Relaxed structures from a DFT study of the reaction O-H* + SiH2(NEt2)2 → O-SiH2(NEt2)* + HNEt2 (first ligand exchange) on hydroxylated α-Al2O3(0001), with 15.3 bridging OH per nm²

They can include metastable forms and reference structures, such as a clean host or a free molecule. Learned potentials proposed many of the starting structures, and made any amorphous part.

A slab (Al49C4H32NO84Si), relaxed in r2SCAN+rVV10 with the first 35 atoms held:
171
Lattice="12.5758 0 0 -6.2879 10.891 0 0 0 27.5" pbc="T T F"
Al 0.001 0 6
Al 8.085 1.556 6
Al 3.594 3.112 6
Al -0.897 4.668 6
Al 7.187 6.224 6
Al 2.696 7.78 6
Al -1.796 9.335 6
O 11.002 0.59 6.137
O 1.299 1.069 6.137
O 3.871 1.453 6.137
O 6.511 2.146 6.137
O 9.383 2.625 6.137
O -0.621 3.009 6.137
O 2.019 3.702 6.137
O 4.892 4.181 6.137
O 7.464 4.565 6.137
O -2.472 5.258 6.137
O 0.401 5.737 6.137
O 2.972 6.121 6.137
O 5.612 6.814 6.137
O -4.091 7.293 6.137
O -1.519 7.677 6.137
O 1.121 8.369 6.137
O 3.994 8.848 6.137
O 6.565 9.233 6.137
O -3.37 9.925 6.137
O -0.498 10.404 6.137
O 2.074 10.789 6.137
Al 5.391 1.038 7.002
Al 0.899 2.594 7.002
Al 8.984 4.149 7.002
Al 4.492 5.705 7.002
Al 0.001 7.261 7.002
Al -4.491 8.817 7.002
Al 3.594 10.373 7.002
Al 2.695 0.519 7.28
Al 10.78 2.075 7.28
Al 6.289 3.631 7.28
Al 1.797 5.187 7.282
Al -2.694 6.742 7.28
Al 5.39 8.299 7.282
Al 0.899 9.855 7.28
O 4.276 0.064 8.278
O 6.79 0.559 8.278
O 9.598 0.932 8.278
O -0.215 1.622 8.279
O 2.298 2.116 8.277
O 5.107 2.488 8.277
O 7.869 3.177 8.28
O 10.382 3.671 8.276
O 0.616 4.047 8.279
O 3.375 4.735 8.284
O 5.889 5.226 8.275
O 8.699 5.601 8.277
O -1.112 6.288 8.281
O 1.4 6.783 8.28
O 4.204 7.153 8.285
O 6.97 7.846 8.278
O -3.092 8.339 8.276
O -0.281 8.711 8.279
O 2.477 9.401 8.28
O 4.992 9.894 8.278
O -4.774 10.269 8.278
Al 3.595 3.11 9.149
Al -0.896 4.665 9.15
Al 7.185 6.222 9.148
Al -1.793 9.333 9.147
Al 0.002 0.001 9.151
Al 8.087 1.555 9.151
Al 2.692 7.781 9.152
Al 5.39 1.037 9.609
Al 0.899 2.597 9.612
Al 8.982 4.15 9.609
Al 4.483 5.706 9.616
Al 0 7.26 9.613
Al -4.494 8.819 9.608
Al 3.593 10.373 9.612
O 8.363 0.117 10.465
O 11.187 0.48 10.467
O 1.114 0.966 10.465
O 3.872 1.674 10.46
O 6.697 2.03 10.467
O 9.196 2.519 10.462
O -0.623 3.235 10.456
O 2.204 3.586 10.473
O 4.711 4.073 10.461
O 7.465 4.788 10.462
O -2.287 5.147 10.463
O 0.223 5.641 10.48
O 2.953 6.338 10.488
O 5.799 6.701 10.46
O 8.297 7.189 10.46
O -1.523 7.899 10.459
O 1.306 8.253 10.475
O 3.807 8.741 10.46
O 6.566 9.46 10.461
O -3.187 9.815 10.465
O -0.682 10.298 10.463
Al 2.697 0.519 11.385
Al 10.78 2.077 11.383
Al 6.295 3.628 11.384
Al 1.795 5.167 11.428
Al -2.703 6.74 11.378
Al 5.399 8.303 11.383
Al 0.903 9.85 11.385
Al 12.555 0.027 11.725
Al 8.065 1.572 11.724
Al 3.582 3.125 11.714
Al -0.914 4.69 11.716
Al 7.161 6.245 11.718
Al 2.688 7.787 11.72
Al -1.821 9.357 11.714
O 4.245 7.323 12.529
O 6.943 0.434 12.61
H 4.826 0.598 12.647
O 9.607 1.102 12.568
O -0.421 1.553 12.625
O 2.457 1.999 12.606
H 0.323 2.18 12.639
O 5.122 2.649 12.564
O 7.665 3.095 12.627
O -2.049 3.562 12.595
O 0.613 4.233 12.579
O 3.193 4.648 12.613
O 6.043 5.109 12.61
H 3.936 5.276 12.624
O 8.702 5.771 12.57
O -1.325 6.224 12.616
H -0.613 6.884 12.59
O 6.772 7.769 12.622
O -2.947 8.226 12.603
H 7.527 8.381 12.645
O -0.28 8.871 12.556
O 2.276 9.304 12.633
O 5.139 9.786 12.603
O -4.767 10.441 12.569
O -2.216 10.875 12.626
H 8.422 3.705 12.651
O 1.606 6.683 12.734
H 3.033 9.914 12.667
H 7.33 0.151 13.442
H 2.852 1.71 13.432
H -1.663 3.286 13.429
H 6.448 4.821 13.431
H -2.561 7.95 13.437
H 5.506 9.491 13.439
H 9.775 1.364 13.473
H 5.291 2.91 13.469
H 0.71 4.525 13.506
H 8.847 6.06 13.47
H 4.4 7.476 13.46
H -0.129 9.118 13.469
H -4.604 10.701 13.475
Si 1.616 6.777 14.358
H -1.654 5.043 14.737
H 1.204 2.61 14.827
H 0.679 7.832 14.825
H 2.929 4.433 14.887
H 2.983 7.094 14.858
N 1.085 5.339 15.19
H -1.05 3.588 15.557
C 2.129 4.398 15.629
C -1.282 4.649 15.683
C 1.645 2.96 15.762
H 2.488 2.312 16.014
C -0.052 5.434 16.12
H -0.339 6.484 16.235
H -2.074 4.732 16.433
H 0.905 2.85 16.557
H 2.547 4.729 16.593
H 0.281 5.1 17.111

A slab (Al49C4H32NO84Si), relaxed in r2SCAN+rVV10 with the first 35 atoms held:
171
Lattice="12.5758 0 0 -6.2879 10.891 0 0 0 27.5" pbc="T T F"
Al 0.001 0 6
Al 8.085 1.556 6
Al 3.594 3.112 6
Al -0.897 4.668 6
Al 7.187 6.224 6
Al 2.696 7.78 6
Al -1.796 9.335 6
O 11.002 0.59 6.137
O 1.299 1.069 6.137
O 3.871 1.453 6.137
O 6.511 2.146 6.137
O 9.383 2.625 6.137
O -0.621 3.009 6.137
O 2.019 3.702 6.137
O 4.892 4.181 6.137
O 7.464 4.565 6.137
O -2.472 5.258 6.137
O 0.401 5.737 6.137
O 2.972 6.121 6.137
O 5.612 6.814 6.137
O -4.091 7.293 6.137
O -1.519 7.677 6.137
O 1.121 8.369 6.137
O 3.994 8.848 6.137
O 6.565 9.233 6.137
O -3.37 9.925 6.137
O -0.498 10.404 6.137
O 2.074 10.789 6.137
Al 5.391 1.038 7.002
Al 0.899 2.594 7.002
Al 8.984 4.149 7.002
Al 4.492 5.705 7.002
Al 0.001 7.261 7.002
Al -4.491 8.817 7.002
Al 3.594 10.373 7.002
Al 2.696 0.519 7.28
Al 10.78 2.075 7.281
Al 6.289 3.63 7.281
Al 1.798 5.187 7.281
Al -2.694 6.743 7.28
Al 5.391 8.299 7.281
Al 0.899 9.855 7.28
O 4.276 0.065 8.279
O 6.79 0.559 8.279
O 9.598 0.933 8.28
O -0.215 1.623 8.28
O 2.298 2.116 8.278
O 5.107 2.489 8.278
O 7.869 3.176 8.281
O 10.382 3.67 8.277
O 0.616 4.047 8.28
O 3.376 4.735 8.284
O 5.89 5.226 8.276
O 8.7 5.6 8.278
O -1.111 6.287 8.28
O 1.4 6.782 8.278
O 4.204 7.154 8.284
O 6.969 7.845 8.278
O -3.093 8.339 8.275
O -0.282 8.711 8.278
O 2.479 9.403 8.277
O 4.993 9.895 8.277
O -4.774 10.269 8.278
Al -0.896 4.665 9.148
Al 7.186 6.222 9.148
Al 2.692 7.783 9.147
Al 0.003 0 9.151
Al 8.086 1.554 9.154
Al 3.596 3.11 9.151
Al -1.795 9.333 9.152
Al 5.389 1.035 9.613
Al 0.899 2.595 9.612
Al 8.98 4.148 9.609
Al 4.486 5.706 9.614
Al 0.001 7.265 9.611
Al -4.491 8.82 9.608
Al 3.592 10.376 9.611
O -1.53 7.894 10.448
O 8.363 0.12 10.467
O 11.188 0.48 10.468
O 1.114 0.966 10.466
O 3.871 1.676 10.464
O 6.697 2.033 10.469
O 9.199 2.521 10.468
O -0.622 3.236 10.46
O 2.206 3.589 10.467
O 4.708 4.077 10.466
O 7.463 4.787 10.463
O -2.287 5.144 10.464
O 0.223 5.642 10.481
O 2.957 6.341 10.485
O 5.8 6.7 10.46
O 8.295 7.187 10.459
O 1.316 8.257 10.461
O 3.813 8.742 10.457
O 6.567 9.459 10.461
O -3.186 9.813 10.467
O -0.686 10.296 10.463
Al 2.699 0.516 11.387
Al 10.783 2.076 11.386
Al 6.292 3.627 11.387
Al 1.803 5.175 11.406
Al -2.704 6.742 11.37
Al 5.401 8.301 11.38
Al 0.897 9.851 11.393
Al 12.556 0.023 11.723
Al 8.066 1.572 11.729
Al 3.576 3.129 11.721
Al -0.918 4.69 11.717
Al 7.162 6.242 11.718
Al 2.692 7.798 11.709
Al -1.811 9.354 11.726
H -0.603 6.882 12.534
O 4.241 7.321 12.53
O -0.268 8.888 12.529
O 6.934 0.444 12.599
O 9.611 1.104 12.571
O -0.417 1.548 12.626
O 2.447 2.001 12.609
H 0.343 2.154 12.641
O 5.115 2.657 12.57
O 7.665 3.097 12.63
O -2.035 3.563 12.617
O 0.626 4.225 12.554
O 3.17 4.65 12.625
O 6.044 5.11 12.612
O 8.707 5.767 12.564
O -1.316 6.226 12.611
O 6.773 7.767 12.623
O -2.948 8.221 12.597
H 7.529 8.378 12.642
O 2.288 9.314 12.624
O 5.143 9.781 12.605
H 3.039 9.932 12.65
O -4.767 10.437 12.569
O -2.221 10.876 12.629
H 4.83 0.586 12.655
H 8.418 3.712 12.65
H 3.914 5.274 12.654
O 1.588 6.712 12.718
H 2.842 1.717 13.436
H -1.625 3.267 13.433
H 6.45 4.819 13.432
H -2.581 7.949 13.44
H 5.525 9.482 13.434
H 7.246 0.135 13.451
H 9.769 1.371 13.476
H 5.275 2.927 13.474
H 0.812 4.417 13.475
H 8.862 6.042 13.467
H 4.409 7.48 13.457
H 0.015 8.751 13.453
H -4.601 10.696 13.474
Si 1.603 6.756 14.342
H 1.076 5.47 14.88
H 2.97 6.981 14.879
H -1.747 9.361 14.863
H -1.118 6.86 14.975
N 0.611 8.001 15.057
H 2.199 9.327 15.159
C -0.685 7.614 15.638
H 0.665 10.02 15.636
C 1.287 9.119 15.723
C -1.654 8.783 15.787
H -2.643 8.408 16.059
H -0.556 7.13 16.617
H -1.343 9.471 16.575
C 1.619 8.872 17.189
H 2.244 7.983 17.296
H 2.16 9.723 17.607
H 0.72 8.726 17.79

A slab (Al49C4H32NO84Si), relaxed in r2SCAN+rVV10 with the first 35 atoms held:
171
Lattice="12.5758 0 0 -6.2879 10.891 0 0 0 27.5" pbc="T T F"
Al 0.001 0 6
Al 8.085 1.556 6
Al 3.594 3.112 6
Al -0.897 4.668 6
Al 7.187 6.224 6
Al 2.696 7.78 6
Al -1.796 9.335 6
O 11.002 0.59 6.137
O 1.299 1.069 6.137
O 3.871 1.453 6.137
O 6.511 2.146 6.137
O 9.383 2.625 6.137
O -0.621 3.009 6.137
O 2.019 3.702 6.137
O 4.892 4.181 6.137
O 7.464 4.565 6.137
O -2.472 5.258 6.137
O 0.401 5.737 6.137
O 2.972 6.121 6.137
O 5.612 6.814 6.137
O -4.091 7.293 6.137
O -1.519 7.677 6.137
O 1.121 8.369 6.137
O 3.994 8.848 6.137
O 6.565 9.233 6.137
O -3.37 9.925 6.137
O -0.498 10.404 6.137
O 2.074 10.788 6.137
Al 5.39 1.038 7.002
Al 0.899 2.594 7.002
Al 8.984 4.149 7.002
Al 4.492 5.705 7.002
Al 0.001 7.261 7.002
Al -4.49 8.817 7.002
Al 3.594 10.373 7.002
Al 2.696 0.519 7.28
Al 10.78 2.075 7.281
Al 6.289 3.631 7.28
Al 1.798 5.187 7.282
Al -2.694 6.742 7.281
Al 5.39 8.299 7.282
Al 0.899 9.854 7.28
O 4.277 0.065 8.279
O 6.79 0.559 8.278
O 9.598 0.933 8.279
O -0.215 1.622 8.279
O 2.298 2.115 8.276
O 5.107 2.489 8.278
O 7.869 3.177 8.281
O 10.381 3.672 8.276
O 0.616 4.047 8.279
O 3.376 4.735 8.284
O 5.89 5.227 8.276
O 8.699 5.601 8.279
O -1.113 6.288 8.281
O 1.4 6.783 8.28
O 4.204 7.154 8.285
O 6.97 7.846 8.279
O -3.092 8.338 8.277
O -0.281 8.712 8.279
O 2.478 9.401 8.281
O 4.992 9.894 8.279
O -4.774 10.269 8.278
Al 3.595 3.11 9.15
Al 7.185 6.222 9.149
Al -1.794 9.334 9.148
Al 0.002 0.001 9.152
Al 8.087 1.555 9.151
Al -0.896 4.666 9.151
Al 2.693 7.781 9.153
Al 5.391 1.037 9.61
Al 0.898 2.596 9.612
Al 8.982 4.15 9.61
Al 4.483 5.706 9.616
Al 0 7.26 9.612
Al -4.494 8.819 9.609
Al 3.593 10.373 9.612
O 8.363 0.119 10.466
O 11.187 0.48 10.468
O 1.114 0.967 10.465
O 3.874 1.674 10.46
O 6.698 2.031 10.468
O 9.197 2.521 10.466
O -0.625 3.234 10.454
O 2.209 3.585 10.467
O 4.711 4.075 10.463
O 7.464 4.788 10.463
O -2.286 5.146 10.466
O 0.221 5.641 10.476
O 2.954 6.338 10.487
O 5.799 6.701 10.462
O 8.297 7.189 10.461
O -1.523 7.899 10.459
O 1.306 8.255 10.474
O 3.807 8.741 10.462
O 6.566 9.46 10.462
O -3.186 9.815 10.465
O -0.682 10.298 10.464
Al 2.697 0.519 11.385
Al 10.781 2.079 11.385
Al 6.295 3.629 11.384
Al 1.796 5.166 11.418
Al -2.702 6.74 11.378
Al 5.398 8.303 11.385
Al 0.903 9.85 11.386
Al 12.556 0.027 11.725
Al 8.066 1.573 11.724
Al 3.582 3.126 11.716
Al -0.911 4.691 11.72
Al 7.162 6.245 11.719
Al 2.685 7.787 11.721
Al -1.821 9.357 11.715
O 4.241 7.323 12.534
O 6.943 0.434 12.61
H 4.827 0.596 12.648
O 9.608 1.105 12.571
O -0.417 1.554 12.624
O 2.459 1.997 12.607
H 0.327 2.181 12.63
O 5.122 2.65 12.565
O 7.665 3.096 12.628
O -2.039 3.564 12.613
O 0.621 4.219 12.556
O 3.187 4.645 12.621
O 6.044 5.109 12.611
H 3.929 5.273 12.634
O 8.704 5.768 12.566
O -1.32 6.226 12.618
H -0.611 6.89 12.58
O 6.771 7.769 12.624
O -2.947 8.225 12.603
H 7.526 8.381 12.647
O -0.279 8.871 12.556
O 2.275 9.305 12.634
O 5.139 9.786 12.604
O -4.767 10.44 12.568
O -2.215 10.874 12.627
H 8.42 3.708 12.652
O 1.597 6.681 12.719
H 3.033 9.914 12.669
H 7.33 0.15 13.442
H 2.863 1.704 13.428
H -1.624 3.275 13.43
H 6.449 4.822 13.433
H -2.561 7.949 13.437
H 5.506 9.493 13.441
H 9.769 1.381 13.473
H 5.289 2.913 13.469
H 0.771 4.491 13.486
H 8.861 6.043 13.469
H 4.4 7.479 13.464
H -0.123 9.109 13.47
H -4.602 10.7 13.474
Si 1.595 6.724 14.347
H 1.223 2.557 14.817
H 0.654 7.77 14.828
H 2.953 7.009 14.883
H 2.94 4.401 15.057
N 1.058 5.252 15.101
H -0.923 5.868 15.117
H -0.692 4.208 15.608
C 2.057 4.353 15.697
C -0.275 5.219 15.71
C 1.587 2.907 15.786
H 2.42 2.27 16.095
H 0.79 2.775 16.52
H 2.357 4.702 16.696
C -0.302 5.634 17.176
H 0.084 6.649 17.294
H -1.321 5.607 17.565
H 0.305 4.97 17.794

A slab (Al49C4H32NO84Si), relaxed in r2SCAN+rVV10 with the first 35 atoms held:
171
Lattice="12.5758 0 0 -6.2879 10.891 0 0 0 27.5" pbc="T T F"
Al 0.001 0 6
Al 8.085 1.556 6
Al 3.594 3.112 6
Al -0.897 4.668 6
Al 7.187 6.224 6
Al 2.696 7.78 6
Al -1.796 9.335 6
O 11.002 0.59 6.137
O 1.299 1.069 6.137
O 3.871 1.453 6.137
O 6.511 2.146 6.137
O 9.383 2.625 6.137
O -0.621 3.009 6.137
O 2.019 3.702 6.137
O 4.892 4.181 6.137
O 7.464 4.565 6.137
O -2.472 5.258 6.137
O 0.401 5.737 6.137
O 2.972 6.121 6.137
O 5.612 6.814 6.137
O -4.091 7.293 6.137
O -1.519 7.677 6.137
O 1.121 8.369 6.137
O 3.994 8.848 6.137
O 6.565 9.233 6.137
O -3.37 9.925 6.137
O -0.498 10.404 6.137
O 2.074 10.788 6.137
Al 5.39 1.038 7.002
Al 0.899 2.594 7.002
Al 8.984 4.149 7.002
Al 4.492 5.705 7.002
Al 0.001 7.261 7.002
Al -4.49 8.817 7.002
Al 3.594 10.373 7.002
Al 2.695 0.518 7.282
Al 10.78 2.074 7.281
Al 6.29 3.631 7.279
Al 1.798 5.187 7.282
Al -2.694 6.743 7.279
Al 5.389 8.299 7.283
Al 0.9 9.854 7.28
O 4.276 0.067 8.279
O 6.789 0.56 8.277
O 9.599 0.934 8.278
O -0.215 1.623 8.282
O 2.296 2.12 8.285
O 5.108 2.491 8.279
O 7.87 3.177 8.279
O 10.383 3.67 8.278
O 0.618 4.044 8.283
O 3.375 4.729 8.284
O 5.887 5.223 8.28
O 8.698 5.6 8.275
O -1.114 6.289 8.278
O 1.4 6.78 8.279
O 4.203 7.151 8.282
O 6.969 7.845 8.278
O -3.091 8.339 8.274
O -0.283 8.712 8.276
O 2.479 9.402 8.277
O 4.993 9.895 8.278
O -4.774 10.269 8.279
Al 3.598 3.109 9.148
Al -0.897 4.667 9.145
Al 7.184 6.222 9.145
Al -1.794 9.334 9.146
Al 0.001 -0.001 9.158
Al 8.088 1.553 9.151
Al 2.693 7.781 9.155
Al 5.392 1.038 9.61
Al 0.896 2.594 9.618
Al 8.978 4.148 9.607
Al 4.484 5.706 9.618
Al 0.003 7.262 9.609
Al -4.496 8.82 9.609
Al 3.593 10.37 9.613
O 8.362 0.123 10.462
O 11.185 0.478 10.47
O 1.11 0.964 10.468
O 3.865 1.676 10.452
O 6.697 2.038 10.465
O 9.197 2.522 10.467
O -0.622 3.231 10.471
O 2.198 3.602 10.502
O 4.691 4.076 10.484
O 7.463 4.79 10.46
O -2.294 5.146 10.461
O 0.205 5.628 10.463
O 2.963 6.315 10.482
O 5.799 6.703 10.462
O 8.308 7.187 10.452
O -1.515 7.899 10.46
O 1.313 8.254 10.456
O 3.806 8.737 10.456
O 6.564 9.459 10.462
O -3.183 9.81 10.462
O -0.677 10.299 10.464
Al 2.694 0.507 11.385
Al 10.778 2.067 11.389
Al 6.292 3.643 11.388
Al 1.769 5.186 11.404
Al -2.692 6.746 11.379
Al 5.392 8.301 11.406
Al 0.915 9.842 11.382
Al 12.552 0.009 11.737
Al 8.06 1.58 11.721
Al 3.577 3.114 11.715
Al -0.945 4.684 11.708
Al 7.187 6.259 11.708
Al 2.71 7.784 11.728
Al -1.809 9.351 11.713
O 5.127 2.657 12.542
O 6.944 0.44 12.62
H 4.837 0.59 12.604
O 9.598 1.105 12.571
O -0.423 1.539 12.636
O 2.447 1.975 12.581
O 7.65 3.103 12.631
O 10.519 3.552 12.61
O 0.576 4.245 12.619
O 6.029 5.149 12.578
O 8.714 5.766 12.562
O -1.322 6.214 12.62
O 1.538 6.674 12.569
H -0.576 6.838 12.614
O 4.238 7.374 12.605
O 6.791 7.774 12.606
O -2.936 8.224 12.602
H 7.532 8.401 12.635
O -0.272 8.877 12.57
O 2.279 9.309 12.615
O 5.118 9.779 12.587
O -4.763 10.426 12.567
O -2.207 10.872 12.616
H 0.336 2.145 12.655
H 8.403 3.718 12.666
O 3.152 4.58 12.744
H 4.514 6.447 12.654
H 3.045 9.908 12.654
H 7.372 0.141 13.427
H 2.83 1.768 13.439
H -1.644 3.268 13.429
H -2.544 7.939 13.43
H 5.363 9.413 13.441
H 9.765 1.366 13.476
H 5.382 2.686 13.462
H 0.606 4.686 13.471
H 6.339 4.905 13.452
H 8.865 6.042 13.465
H 1.725 6.562 13.504
H -0.121 9.173 13.467
H -4.598 10.681 13.474
Si 3.275 4.649 14.362
H 4.505 5.353 14.788
H 4.734 0.848 14.896
H 1.247 2.886 14.918
H 2.077 5.404 14.863
N 3.286 3.15 15.215
H 2.06 1.452 15.479
C 2.016 2.542 15.615
H 5.333 3.247 15.557
C 4.712 1.22 15.923
C 4.465 2.723 15.971
H 5.667 0.989 16.399
H 3.939 0.668 16.461
C 1.601 2.849 17.048
H 4.405 3.045 17.02
H 1.534 3.928 17.205
H 0.627 2.406 17.264
H 2.314 2.446 17.769
